Relaxed surfaces of CsC6 (R-3m)

Miller indices refer to the conventional cell with roughly a = 5.0 Å, c = 67.5 Å. A slab's termination, or an adsorbate's site, needn't be the most stable one. Unless it was free, the lattice is the bulk crystal's, which may come from another functional.

A (0 1 -1 23) slab (120 C and 20 Cs atoms), relaxed in r2SCAN with the first 56 atoms held:
140
Lattice="4.9515 0 0 2.4757 40.0957 0 0 0 28.8023" pbc="T T F"
C 2.476 33.619 12.315
C 4.951 33.623 12.319
C 2.476 4.012 12.355
C 4.951 4.012 12.356
C 2.476 14.498 12.392
C 4.951 14.5 12.397
C 3.713 33.033 12.724
C 6.19 33.033 12.724
C 1.237 3.426 12.765
C 3.715 3.426 12.765
C 1.237 13.914 12.806
C 3.715 13.914 12.806
Cs 4.951 27.195 13.1
Cs 2.476 8.086 13.197
Cs 2.476 18.582 13.248
Cs 4.951 37.69 13.151
C 3.713 31.862 13.542
C 6.19 31.862 13.542
C 1.237 2.255 13.583
C 3.715 2.255 13.583
C 1.237 12.743 13.623
C 3.715 12.743 13.623
C 2.476 1.669 13.992
C 4.951 1.67 13.991
C 2.476 12.154 14.028
C 4.951 12.158 14.032
C 2.476 31.277 13.95
C 4.951 31.279 13.956
C 2.476 0.496 14.811
C 4.951 0.497 14.81
C 4.951 10.982 14.847
C 2.476 30.107 14.774
C 4.951 30.103 14.77
C 2.476 10.984 14.852
C 3.715 29.517 15.179
C 6.188 29.517 15.179
C 3.715 40.006 15.22
C 6.188 40.006 15.22
C 1.239 10.398 15.261
C 3.713 10.398 15.261
Cs 2.476 23.679 15.554
Cs 2.476 34.174 15.606
Cs 4.951 4.57 15.651
Cs 4.951 15.066 15.703
C 3.715 28.346 15.996
C 6.188 28.346 15.996
C 3.715 38.835 16.037
C 6.188 38.835 16.037
C 1.239 9.227 16.078
C 3.713 9.227 16.078
C 2.476 27.763 16.41
C 4.951 27.761 16.405
C 2.476 38.248 16.447
C 4.951 38.249 16.446
C 2.476 8.642 16.487
C 4.951 8.638 16.483
Cs 4.951 39.811 6.409
Cs 2.476 10.289 6.458
Cs 4.951 22.803 8.814
C 3.713 39.106 8.929
C 6.19 39.106 8.929
C 1.237 9.495 8.962
C 3.714 9.495 8.962
C 2.476 8.857 9.303
C 4.951 8.866 9.311
C 2.476 38.478 9.277
C 4.951 38.471 9.272
C 3.713 20.203 9.464
C 6.19 20.203 9.464
C 2.476 19.511 9.67
C 4.951 19.509 9.686
C 2.476 7.572 9.99
C 4.951 7.598 10.032
C 2.476 37.21 9.998
C 4.951 37.185 9.958
Cs 4.951 1.541 10.109
Cs 4.951 12.033 10.146
C 2.476 18.141 10.157
C 4.951 18.15 10.191
C 3.713 36.583 10.329
C 6.19 36.583 10.329
C 1.237 6.97 10.363
C 3.714 6.97 10.363
C 1.238 17.497 10.469
C 3.714 17.497 10.469
Cs 2.476 30.97 10.459
C 1.238 5.762 11.131
C 3.714 5.762 11.131
C 3.714 35.374 11.096
C 6.189 35.374 11.096
C 1.238 16.254 11.178
C 3.713 16.254 11.178
C 2.476 5.172 11.522
C 4.951 5.186 11.545
C 2.476 34.797 11.508
C 4.951 34.785 11.487
C 2.476 15.659 11.563
C 4.951 15.671 11.582
C 2.476 26.602 17.239
C 4.951 26.589 17.22
C 2.476 7.464 17.295
C 4.951 7.476 17.315
C 2.476 37.089 17.28
C 4.951 37.075 17.257
C 3.713 26.007 17.624
C 6.19 26.007 17.624
C 1.238 6.887 17.707
C 3.714 6.887 17.707
C 3.714 36.499 17.672
C 6.189 36.499 17.672
Cs 2.476 11.291 18.343
C 3.714 24.764 18.334
C 6.189 24.764 18.334
C 3.714 35.291 18.439
C 6.189 35.291 18.439
C 1.239 5.678 18.473
C 3.713 5.678 18.473
C 2.476 24.12 18.646
C 4.951 24.111 18.611
Cs 2.476 0.625 18.693
Cs 4.951 30.228 18.656
C 2.476 5.051 18.804
C 4.951 5.075 18.844
C 2.476 34.689 18.812
C 4.951 34.663 18.77
C 2.476 22.75 19.132
C 4.951 22.751 19.117
C 3.713 22.057 19.339
C 6.19 22.057 19.339
C 2.476 3.783 19.525
C 4.951 3.79 19.531
C 2.476 33.403 19.499
C 4.951 33.395 19.491
C 3.714 32.765 19.84
C 6.189 32.765 19.84
C 1.239 3.155 19.873
C 3.713 3.155 19.873
Cs 4.951 19.457 19.988
Cs 2.476 31.972 22.345
Cs 4.951 2.45 22.393

A (1 0 -1 10) slab (72 C and 12 Cs atoms), relaxed in r2SCAN with the first 32 atoms held:
84
Lattice="4.9515 0 0 0 27.0402 0 0 0 26.9846" pbc="T T F"
C 1.237 13.654 11.515
C 3.715 13.654 11.515
C 1.237 26.665 11.83
C 3.715 26.665 11.83
C 1.239 7.017 12.278
C 3.713 7.017 12.278
C 0 0.002 12.436
C 2.476 0.008 12.434
C 1.237 14.409 12.727
C 3.715 14.409 12.727
Cs 0 23.712 12.828
C 0 7.395 12.886
C 2.476 7.394 12.885
Cs 2.476 4.074 13.27
C 0 14.786 13.333
C 2.476 14.782 13.337
C 0 0.763 13.648
C 2.476 0.759 13.652
Cs 0 11.471 13.715
C 0 8.151 14.1
C 2.476 8.151 14.099
Cs 2.476 18.874 14.157
C 1.239 1.137 14.258
C 3.713 1.137 14.258
C 2.476 15.543 14.548
C 0 15.538 14.55
C 1.237 8.529 14.706
C 3.715 8.529 14.706
C 1.239 15.921 15.155
C 3.713 15.921 15.155
C 1.239 1.892 15.47
C 3.713 1.892 15.47
Cs 2.476 23.038 5.883
Cs 0 12.088 6.634
Cs 0 1.452 8.125
C 1.238 24.497 8.092
C 3.714 24.497 8.092
C 0 24.841 8.724
C 2.476 24.852 8.729
C 1.238 4.071 9.129
C 3.714 4.071 9.129
C 1.239 11.859 9.25
C 3.713 11.859 9.25
Cs 2.476 9.003 9.441
C 0 4.642 9.591
C 2.476 4.649 9.574
C 0 12.328 9.803
C 2.476 12.316 9.809
C 0 25.558 9.991
C 2.476 25.564 9.995
C 0 5.696 10.59
C 2.476 5.71 10.569
C 1.238 25.924 10.605
C 3.714 25.924 10.605
C 0 13.248 10.932
C 2.476 13.217 10.956
C 1.238 6.174 11.118
C 3.714 6.174 11.118
C 1.238 9.371 15.866
C 3.713 9.371 15.866
C 0 2.329 16.029
C 2.476 2.297 16.052
C 0 9.835 16.416
C 2.476 9.85 16.394
C 1.238 16.661 16.38
C 3.714 16.661 16.38
C 0 17.022 16.99
C 2.476 17.028 16.994
C 0 3.23 17.175
C 2.476 3.218 17.182
C 0 10.897 17.411
C 2.476 10.904 17.394
Cs 0 6.543 17.544
C 1.237 3.687 17.734
C 3.714 3.687 17.734
C 1.238 11.474 17.855
C 3.714 11.474 17.855
C 0 17.734 18.255
C 2.476 17.745 18.26
Cs 2.476 14.093 18.859
C 1.238 18.089 18.893
C 3.714 18.089 18.893
Cs 2.476 3.457 20.35
Cs 0 19.548 21.102

A (10-17) slab (72 C and 12 Cs atoms), relaxed in r2SCAN with the first 32 atoms held:
84
Lattice="4.9515 0 0 -2.4757 25.0394 0 0 0 27.7579" pbc="T T F"
C -1.237 17.506 11.706
C 1.237 17.506 11.706
C 1.237 5.82 12.121
C 3.715 5.82 12.121
C 0 24.468 12.569
C 2.476 24.469 12.57
Cs 0 2.77 12.671
C 0 6.105 12.775
C 2.476 6.101 12.779
C -1.237 18.076 13.015
C 1.237 18.076 13.015
C -1.239 24.754 13.224
C 1.239 24.754 13.224
Cs 0 15.01 13.573
C 0 18.362 13.67
C 2.476 18.367 13.669
C 0 6.672 14.089
C 2.476 6.678 14.088
Cs 2.476 10.03 14.185
C 1.237 0.285 14.534
C 3.715 0.285 14.534
C 1.239 6.963 14.743
C 3.713 6.963 14.743
C 0 18.938 14.979
C 2.476 18.934 14.982
Cs 2.476 22.269 15.086
C 0 0.571 15.188
C 2.476 0.571 15.189
C -1.239 19.219 15.637
C 1.239 19.219 15.637
C 1.239 7.534 16.052
C 3.713 7.534 16.052
Cs 0 3.977 5.823
Cs 2.476 14.872 6.884
Cs 0 19.653 7.965
Cs 2.476 0.626 8.206
C 1.239 3.596 8.418
C 3.713 3.596 8.418
C 2.476 22.298 8.819
C 0 22.414 8.779
C 0 4.008 9.017
C 2.476 3.985 9.025
C -1.238 16.422 9.027
C 1.238 16.422 9.027
C -1.241 22.75 9.412
C 1.241 22.75 9.412
C 0 16.68 9.7
C 2.476 16.685 9.707
C 0 4.818 10.228
C 2.476 4.774 10.253
C -1.241 23.484 10.666
C 1.241 23.484 10.666
C 1.239 5.163 10.848
C 3.713 5.163 10.848
C 0 17.232 11.047
C 2.476 17.221 11.058
C 0 23.83 11.286
C 2.476 23.826 11.293
C 0 1.213 16.465
C 2.476 1.209 16.472
C 0 7.818 16.7
C 2.476 7.808 16.711
C -1.237 19.876 16.91
C 1.237 19.876 16.91
C 1.235 1.555 17.092
C 3.717 1.555 17.092
C 2.476 20.222 17.53
C 0 20.265 17.505
C 0 8.354 18.051
C 2.476 8.359 18.058
C 1.235 2.29 18.346
C 3.716 2.29 18.346
C 1.238 8.617 18.731
C 3.714 8.617 18.731
C 2.476 21.031 18.741
C 0 21.054 18.733
C 0 2.742 18.939
C 2.476 2.625 18.979
C -1.237 21.444 19.34
C 1.237 21.444 19.34
Cs 0 24.414 19.552
Cs 2.476 5.387 19.792
Cs 0 10.168 20.874
Cs 2.476 21.062 21.935

A (01-12) slab (72 C and 12 Cs atoms), relaxed in r2SCAN with the first 32 atoms held:
84
Lattice="4.9515 0 0 0 23.1308 0 0 0 29.11" pbc="T T F"
C 0 5.633 12.445
C 2.476 5.638 12.447
C 1.239 22.689 12.41
C 3.713 22.689 12.41
Cs 2.476 19.602 12.745
C 1.239 16.521 13.081
C 3.713 16.521 13.081
C 1.239 5.55 13.156
C 3.713 5.55 13.156
Cs 2.476 2.469 13.492
C 0 16.438 13.791
C 2.476 16.433 13.789
C 1.239 22.513 13.827
C 3.713 22.513 13.827
Cs 2.476 8.473 14.239
C 0 22.424 14.537
C 2.476 22.424 14.535
C 1.239 5.373 14.573
C 3.713 5.373 14.573
C 0 16.256 15.21
C 2.476 16.261 15.209
C 0 5.279 15.282
C 2.476 5.285 15.282
C 1.237 16.168 15.919
C 3.715 16.168 15.919
C 0 22.247 15.956
C 2.476 22.247 15.955
Cs 0 13.068 16.252
C 0 5.108 16.702
C 2.476 5.103 16.7
C 1.237 22.159 16.665
C 3.715 22.159 16.665
Cs 0 6.599 5.587
Cs 0 20.639 7.709
Cs 0 2.349 7.845
C 2.476 5.686 8.103
C 0 5.633 8.155
C 1.243 5.68 8.853
C 3.708 5.68 8.853
C 1.239 18.153 9.114
C 3.712 18.153 9.114
C 1.237 0.095 9.556
C 3.715 0.095 9.556
C 0 17.748 9.715
C 2.476 17.731 9.702
C 1.242 5.708 10.307
C 3.71 5.708 10.307
C 0 23.075 10.28
C 2.476 23.063 10.264
C 0 5.7 11.013
C 2.476 5.708 11.018
C 0 17.079 11.01
C 2.476 17.053 10.995
Cs 2.476 13.816 11.4
C 1.237 16.831 11.68
C 3.714 16.831 11.68
C 0 22.805 11.707
C 2.476 22.797 11.697
C 1.238 15.987 17.34
C 3.714 15.987 17.34
C 1.241 4.983 17.399
C 3.71 4.983 17.399
C 0 15.904 18.047
C 2.476 15.879 18.039
C 1.238 21.906 18.067
C 3.713 21.906 18.067
C 0 21.724 18.749
C 1.243 4.691 18.825
C 3.709 4.691 18.825
C 2.476 21.768 18.769
C 0 4.508 19.501
C 0 15.707 19.49
C 2.476 15.691 19.481
C 2.476 4.563 19.559
C 0 21.318 20.139
Cs 0 1.512 20.178
C 1.237 15.603 20.203
C 3.714 15.603 20.203
C 2.476 21.367 20.165
C 1.237 21.072 20.829
C 3.714 21.072 20.829
Cs 0 18.518 21.844
Cs 0 5.697 21.948
Cs 2.476 14.385 22.55

A (01-12) slab (120 C and 20 Cs atoms), relaxed in r2SCAN with the first 32 atoms held:
140
Lattice="4.9515 0 0 0 23.1308 0 0 0 37.6205" pbc="T T F"
C 0 5.108 16.702
C 2.476 5.103 16.7
C 1.237 22.159 16.665
C 3.715 22.159 16.665
Cs 0 19.072 17
C 1.237 15.991 17.336
C 3.715 15.991 17.336
C 1.237 5.02 17.411
C 3.715 5.02 17.411
Cs 0 1.939 17.747
C 0 15.903 18.044
C 2.476 15.908 18.046
C 1.237 21.983 18.082
C 3.715 21.983 18.082
Cs 0 7.943 18.495
C 1.237 4.843 18.828
C 3.715 4.843 18.828
C 0 21.894 18.791
C 2.476 21.894 18.792
C 2.476 4.75 19.537
C 0 4.755 19.537
C 0 15.731 19.465
C 2.476 15.726 19.465
C 1.239 15.638 20.174
C 3.713 15.638 20.174
C 0 21.717 20.21
C 2.476 21.717 20.211
Cs 2.476 12.538 20.507
C 1.239 21.629 20.92
C 3.713 21.629 20.92
C 0 4.573 20.956
C 2.476 4.578 20.958
Cs 0 5.558 5.806
Cs 2.476 16.096 6.458
Cs 0 1.363 7.4
Cs 0 20.064 7.731
C 2.476 4.631 8.206
C 0 4.518 8.291
C 1.242 4.829 8.919
C 3.71 4.829 8.919
C 1.239 17.16 8.853
C 3.713 17.16 8.853
C 2.476 16.895 9.532
C 0 16.968 9.544
C 1.237 22.459 9.489
C 3.714 22.459 9.489
C 0 22.469 10.227
C 2.476 22.452 10.214
C 1.24 5.25 10.322
C 3.711 5.25 10.322
Cs 2.476 2.308 10.802
C 2.476 16.494 10.937
C 0 5.354 11.023
C 2.476 5.371 11.025
C 0 16.592 10.955
Cs 2.476 19.488 11.31
C 1.238 16.421 11.644
C 3.714 16.421 11.644
C 0 22.47 11.691
C 2.476 22.479 11.684
Cs 2.476 8.492 11.849
C 1.239 22.465 12.4
C 3.713 22.465 12.4
C 0 5.448 12.453
C 2.476 5.426 12.457
C 1.238 16.28 13.069
C 3.714 16.28 13.069
C 1.237 5.426 13.164
C 3.714 5.426 13.164
C 2.476 16.222 13.777
C 0 16.266 13.778
C 1.238 22.398 13.829
C 3.713 22.398 13.829
Cs 0 13.086 14.333
C 0 22.351 14.534
C 2.476 22.351 14.537
C 1.238 5.341 14.585
C 3.714 5.341 14.585
C 2.476 16.148 15.203
C 0 16.178 15.204
C 0 5.274 15.287
C 2.476 5.269 15.288
C 1.239 16.111 15.912
C 3.713 16.111 15.912
C 0 22.232 15.956
C 2.476 22.232 15.958
C 1.237 15.438 21.584
C 3.714 15.438 21.584
C 1.238 4.501 21.661
C 3.714 4.501 21.661
C 0 15.326 22.285
C 2.476 15.331 22.286
C 1.237 21.463 22.332
C 3.714 21.463 22.332
Cs 2.476 1.367 22.486
C 0 21.414 23.038
C 2.476 21.388 23.035
C 1.237 4.329 23.077
C 3.715 4.329 23.077
C 0 15.124 23.695
C 2.476 15.11 23.694
C 0 4.199 23.776
C 2.476 4.233 23.778
C 1.237 15.023 24.396
C 3.714 15.023 24.396
C 0 21.292 24.456
C 2.476 21.293 24.454
C 0 3.955 25.189
C 2.476 3.953 25.182
C 1.239 21.228 25.158
C 3.713 21.228 25.158
C 1.237 14.885 25.82
C 3.714 14.885 25.82
C 1.24 3.827 25.884
C 3.711 3.827 25.884
C 2.476 14.789 26.526
C 0 14.921 26.534
C 1.24 21.024 26.573
C 3.712 21.024 26.573
Cs 2.476 17.82 26.998
Cs 2.476 6.603 27.106
C 1.241 3.621 27.333
C 3.71 3.621 27.333
C 0 20.828 27.252
C 2.476 20.923 27.288
Cs 0 11.93 27.542
C 0 3.555 28.033
C 2.476 14.801 27.995
C 0 14.925 28.002
C 2.476 3.535 28.069
Cs 0 0.602 28.614
C 0 20.37 28.634
C 1.237 14.869 28.721
C 3.714 14.869 28.721
C 2.476 20.46 28.679
C 1.238 20.105 29.318
C 3.714 20.105 29.318
Cs 0 4.405 30.705
Cs 0 17.872 30.884
Cs 2.476 14.047 31.27

A (1 0 -1 22) slab (120 C and 20 Cs atoms), relaxed in r2SCAN with the first 56 atoms held:
140
Lattice="4.9515 0 0 0 38.9323 0 0 0 28.8461" pbc="T T F"
C 0 30.758 12.132
C 2.476 30.755 12.137
C 0 2.309 12.316
C 2.476 2.31 12.317
C 0 12.793 12.5
C 2.476 12.797 12.496
C 1.239 31.332 12.558
C 3.713 31.332 12.558
C 1.239 2.887 12.738
C 3.713 2.887 12.738
C 1.239 13.374 12.917
C 3.713 13.374 12.917
Cs 0 26.656 12.902
Cs 0 37.151 13.072
Cs 0 8.709 13.246
Cs 0 19.203 13.416
C 1.239 32.486 13.4
C 3.713 32.486 13.4
C 1.239 4.04 13.58
C 3.713 4.04 13.58
C 1.239 14.527 13.759
C 3.713 14.527 13.759
C 0 33.067 13.818
C 2.476 33.063 13.821
C 0 4.618 14.002
C 2.476 4.617 14.001
C 0 15.102 14.186
C 2.476 15.104 14.18
C 0 34.219 14.666
C 2.476 34.221 14.661
C 0 5.774 14.845
C 2.476 5.773 14.844
C 0 16.261 15.025
C 2.476 16.256 15.028
C 1.237 34.796 15.087
C 3.715 34.796 15.087
C 1.237 6.35 15.266
C 3.715 6.35 15.266
C 1.237 16.837 15.446
C 3.715 16.837 15.446
Cs 2.476 30.12 15.43
Cs 2.476 1.682 15.6
Cs 2.476 12.172 15.774
Cs 2.476 22.667 15.944
C 1.237 35.949 15.929
C 3.715 35.949 15.929
C 1.237 7.504 16.108
C 3.715 7.504 16.108
C 1.237 17.991 16.288
C 3.715 17.991 16.288
C 0 36.526 16.35
C 2.476 36.53 16.346
C 0 8.081 16.529
C 2.476 8.082 16.53
C 0 18.568 16.709
C 2.476 18.565 16.714
Cs 0 35.101 6.286
Cs 0 6.748 6.453
Cs 2.476 22.581 8.255
C 1.239 35.831 8.809
C 3.713 35.831 8.809
C 1.239 7.384 8.993
C 3.713 7.384 8.993
C 1.237 25.152 9.001
C 3.714 25.152 9.001
C 0 25.834 9.243
C 0 36.461 9.164
C 2.476 36.453 9.171
C 0 8.011 9.349
C 2.476 25.835 9.257
C 2.476 8.004 9.354
C 0 27.178 9.794
C 2.476 27.169 9.825
Cs 2.476 33.265 9.933
C 0 37.732 9.877
C 2.476 37.705 9.918
Cs 2.476 4.827 10.114
C 0 9.281 10.063
C 2.476 9.256 10.103
C 1.238 27.81 10.129
C 3.714 27.81 10.129
C 1.239 38.326 10.262
C 3.713 38.326 10.262
C 1.239 9.876 10.448
C 3.713 9.876 10.448
Cs 2.476 15.488 10.697
C 1.238 29.031 10.876
C 3.714 29.031 10.876
C 1.238 0.586 11.055
C 3.714 0.586 11.055
C 1.238 11.068 11.24
C 3.714 11.068 11.24
C 0 29.616 11.277
C 2.476 29.603 11.295
C 0 1.168 11.459
C 2.476 1.153 11.482
C 0 11.649 11.644
C 2.476 11.636 11.664
C 0 37.687 17.182
C 2.476 37.674 17.202
C 0 9.238 17.364
C 2.476 9.223 17.387
C 0 19.72 17.551
C 2.476 19.707 17.569
C 1.238 38.255 17.606
C 3.713 38.255 17.606
C 1.238 9.805 17.791
C 3.714 9.805 17.791
C 1.238 20.292 17.97
C 3.713 20.292 17.97
Cs 0 33.835 18.149
C 1.237 0.515 18.399
C 3.714 0.515 18.399
C 1.237 10.997 18.584
C 3.714 10.997 18.584
C 0 1.135 18.743
Cs 0 5.563 18.732
C 1.238 21.513 18.717
C 3.714 21.513 18.717
C 2.476 1.109 18.783
C 0 11.618 18.928
Cs 0 16.058 18.913
C 2.476 11.591 18.969
C 0 22.154 19.021
C 2.476 22.145 19.052
C 0 2.387 19.492
C 2.476 2.379 19.497
C 0 23.488 19.589
C 2.476 23.489 19.603
C 0 12.87 19.675
C 2.476 12.862 19.682
C 1.239 24.171 19.845
C 3.713 24.171 19.845
C 1.237 3.007 19.854
C 3.714 3.007 19.854
C 1.237 13.492 20.037
C 3.714 13.492 20.037
Cs 0 26.742 20.591
Cs 2.476 3.642 22.393
Cs 2.476 14.222 22.56

A (01-12) slab (72 C and 12 Cs atoms), relaxed in r2SCAN with the first 32 atoms held:
84
Lattice="4.9515 0 0 0 23.1308 0 0 0 29.2184" pbc="T T F"
C 0 16.256 12.446
C 2.476 16.261 12.445
C 0 5.279 12.518
C 2.476 5.285 12.517
C 1.237 16.168 13.154
C 3.715 16.168 13.154
C 0 22.247 13.192
C 2.476 22.247 13.191
Cs 0 13.068 13.488
C 0 5.108 13.938
C 2.476 5.103 13.936
C 1.237 22.159 13.901
C 3.715 22.159 13.901
Cs 0 19.072 14.236
C 1.237 5.02 14.647
C 3.715 5.02 14.647
C 1.237 15.991 14.572
C 3.715 15.991 14.572
Cs 0 1.939 14.983
C 0 15.903 15.28
C 2.476 15.908 15.282
C 1.237 21.983 15.318
C 3.715 21.983 15.318
Cs 0 7.943 15.73
C 0 21.894 16.026
C 2.476 21.894 16.028
C 1.237 4.843 16.064
C 3.715 4.843 16.064
C 0 15.731 16.7
C 2.476 15.726 16.701
C 2.476 4.75 16.773
C 0 4.755 16.773
Cs 2.476 16.166 5.723
Cs 2.476 20.317 7.531
Cs 2.476 7.212 7.582
Cs 2.476 2.582 8.212
C 0 17.105 8.187
C 2.476 17.171 8.249
C 1.233 16.983 8.923
C 3.719 16.983 8.923
C 0 22.877 8.905
C 2.476 22.876 8.927
C 0 5.547 9.622
C 1.234 22.766 9.641
C 3.717 22.766 9.641
C 2.476 5.464 9.661
C 1.234 16.664 10.343
C 3.717 16.664 10.343
C 1.233 5.451 10.362
C 3.718 5.451 10.362
C 0 16.512 11.037
C 2.476 16.521 11.034
C 1.236 22.549 11.075
C 3.716 22.549 11.075
C 1.235 5.344 11.812
C 3.717 5.344 11.812
C 0 22.445 11.777
C 2.476 22.445 11.775
C 1.235 15.667 17.406
C 3.717 15.667 17.406
C 0 21.697 17.442
C 2.476 21.697 17.443
C 1.236 21.593 18.143
C 3.716 21.593 18.143
C 0 4.499 18.182
C 2.476 4.49 18.184
C 1.234 4.347 18.875
C 3.717 4.347 18.875
C 1.233 15.56 18.857
C 3.718 15.56 18.857
C 0 15.463 19.597
C 2.476 15.547 19.557
C 1.234 21.376 19.577
C 3.717 21.376 19.577
C 1.233 4.027 20.295
C 3.719 4.027 20.295
C 0 21.265 20.313
C 2.476 21.266 20.291
C 2.476 3.84 20.969
C 0 3.906 21.032
Cs 2.476 18.429 21.007
Cs 2.476 13.799 21.636
Cs 2.476 0.694 21.687
Cs 2.476 4.844 23.495

A (0 1 -1 23) slab (120 C and 20 Cs atoms), relaxed in r2SCAN with the first 56 atoms held:
140
Lattice="4.9515 0 0 2.4757 40.0957 0 0 0 28.8023" pbc="T T F"
C 2.476 33.619 12.315
C 4.951 33.623 12.319
C 2.476 4.012 12.355
C 4.951 4.012 12.356
C 2.476 14.498 12.392
C 4.951 14.5 12.397
C 3.713 33.033 12.724
C 6.19 33.033 12.724
C 1.237 3.426 12.765
C 3.715 3.426 12.765
C 1.237 13.914 12.806
C 3.715 13.914 12.806
Cs 4.951 27.195 13.1
Cs 2.476 8.086 13.197
Cs 2.476 18.582 13.248
Cs 4.951 37.69 13.151
C 3.713 31.862 13.542
C 6.19 31.862 13.542
C 1.237 2.255 13.583
C 3.715 2.255 13.583
C 1.237 12.743 13.623
C 3.715 12.743 13.623
C 2.476 1.669 13.992
C 4.951 1.67 13.991
C 2.476 12.154 14.028
C 4.951 12.158 14.032
C 2.476 31.277 13.95
C 4.951 31.279 13.956
C 2.476 0.496 14.811
C 4.951 0.497 14.81
C 4.951 10.982 14.847
C 2.476 30.107 14.774
C 4.951 30.103 14.77
C 2.476 10.984 14.852
C 3.715 29.517 15.179
C 6.188 29.517 15.179
C 3.715 40.006 15.22
C 6.188 40.006 15.22
C 1.239 10.398 15.261
C 3.713 10.398 15.261
Cs 2.476 23.679 15.554
Cs 2.476 34.174 15.606
Cs 4.951 4.57 15.651
Cs 4.951 15.066 15.703
C 3.715 28.346 15.996
C 6.188 28.346 15.996
C 3.715 38.835 16.037
C 6.188 38.835 16.037
C 1.239 9.227 16.078
C 3.713 9.227 16.078
C 2.476 27.763 16.41
C 4.951 27.761 16.405
C 2.476 38.248 16.447
C 4.951 38.249 16.446
C 2.476 8.642 16.487
C 4.951 8.638 16.483
Cs 4.951 39.786 6.401
Cs 2.476 20.642 6.502
C 3.713 39.115 8.94
C 6.19 39.115 8.94
C 1.237 20.004 9.047
C 3.714 20.004 9.047
C 2.476 38.486 9.289
C 4.951 38.477 9.282
C 2.476 19.367 9.383
C 4.951 19.372 9.388
Cs 4.951 12.493 9.496
C 1.24 9.762 9.57
C 3.712 9.762 9.57
C 2.476 9.05 9.712
C 4.951 9.053 9.734
C 2.476 37.216 10.007
C 4.951 37.19 9.965
Cs 4.951 1.583 10.053
C 2.476 7.656 10.121
C 2.476 18.075 10.058
C 4.951 18.098 10.096
C 4.951 7.667 10.161
Cs 4.951 22.515 10.173
C 3.713 36.587 10.334
C 6.19 36.587 10.334
C 1.238 7.004 10.419
C 3.714 7.004 10.419
C 1.237 17.468 10.423
C 3.714 17.468 10.423
Cs 2.476 30.99 10.438
C 1.238 5.759 11.123
C 3.713 5.759 11.123
C 3.714 35.376 11.098
C 6.189 35.376 11.098
C 1.238 16.254 11.181
C 3.714 16.254 11.181
C 2.476 5.167 11.514
C 4.951 5.178 11.531
C 2.476 34.797 11.508
C 4.951 34.786 11.489
C 2.476 15.661 11.57
C 4.951 15.675 11.59
C 2.476 26.6 17.233
C 4.951 26.586 17.212
C 2.476 7.464 17.294
C 4.951 7.475 17.313
C 2.476 37.094 17.288
C 4.951 37.083 17.271
C 3.714 26.007 17.621
C 6.189 26.007 17.621
C 1.238 6.885 17.704
C 3.714 6.885 17.704
C 3.713 36.502 17.679
C 6.19 36.502 17.679
Cs 2.476 11.27 18.365
C 3.714 24.792 18.379
C 6.189 24.792 18.379
C 3.714 35.256 18.384
C 6.189 35.256 18.384
C 1.239 5.674 18.468
C 3.713 5.674 18.468
Cs 4.951 19.745 18.629
C 4.951 34.594 18.641
Cs 2.476 0.582 18.749
C 2.476 24.186 18.744
C 4.951 24.163 18.706
C 2.476 34.605 18.681
C 2.476 5.045 18.795
C 4.951 5.071 18.837
C 2.476 33.211 19.09
C 4.951 33.208 19.068
C 3.712 32.498 19.232
C 6.191 32.498 19.232
Cs 4.951 29.767 19.307
C 2.476 22.894 19.419
C 4.951 22.888 19.414
C 2.476 3.775 19.513
C 4.951 3.783 19.52
C 3.714 22.257 19.755
C 6.189 22.257 19.755
C 1.238 3.146 19.863
C 3.713 3.146 19.863
Cs 2.476 21.619 22.3
Cs 4.951 2.475 22.401
